Relaxed crystal structures

Tl2HgSiTe4 (P4/nbm), relaxed in r2SCAN+rVV10:
{"group": "P4/nbm", "origin": 1, "cell": {"a": 8.392, "c": 7.167}, "sites": [["Tl", "2a", 0, 0, 0], ["Tl", "2b", 0, 0, 0.5], ["Hg", "2c", 0, 0.5, 0], ["Si", "2d", 0, 0.5, 0.5], ["Te", "8m", 0.17, 0.67, 0.2795]]}

Tl2HgSiTe4 (C222), relaxed in r2SCAN+rVV10:
{"group": "C222", "cell": {"a": 6.101, "b": 14.417, "c": 5.916}, "sites": [["Tl", "4k", 0.25, 0.25, 0.7463], ["Hg", "2a", 0, 0, 0], ["Si", "2c", 0.5, 0, 0.5], ["Te", "8l", 0.2247, 0.3863, 0.2752]]}

Tl2HgSnTe4 (C222), relaxed in r2SCAN+rVV10:
{"group": "C222", "cell": {"a": 6.154, "b": 14.814, "c": 6.067}, "sites": [["Tl", "4k", 0.25, 0.25, 0.7336], ["Hg", "2a", 0, 0, 0], ["Sn", "2c", 0.5, 0, 0.5], ["Te", "8l", 0.2413, 0.379, 0.2555]]}

Tl2HgSnSe4 (C222), relaxed in r2SCAN+rVV10:
{"group": "C222", "cell": {"a": 5.754, "b": 14.076, "c": 5.68}, "sites": [["Tl", "4k", 0.25, 0.25, 0.7454], ["Hg", "2a", 0, 0, 0], ["Sn", "2c", 0.5, 0, 0.5], ["Se", "8l", 0.2388, 0.3825, 0.2617]]}

Tl2PbHgTe4 (C222), relaxed in r2SCAN+rVV10:
{"group": "C222", "cell": {"a": 6.188, "b": 14.777, "c": 6.131}, "sites": [["Tl", "4k", 0.25, 0.25, 0.7332], ["Hg", "2a", 0, 0, 0], ["Pb", "2c", 0.5, 0, 0.5], ["Te", "8l", 0.2491, 0.3742, 0.2463]]}
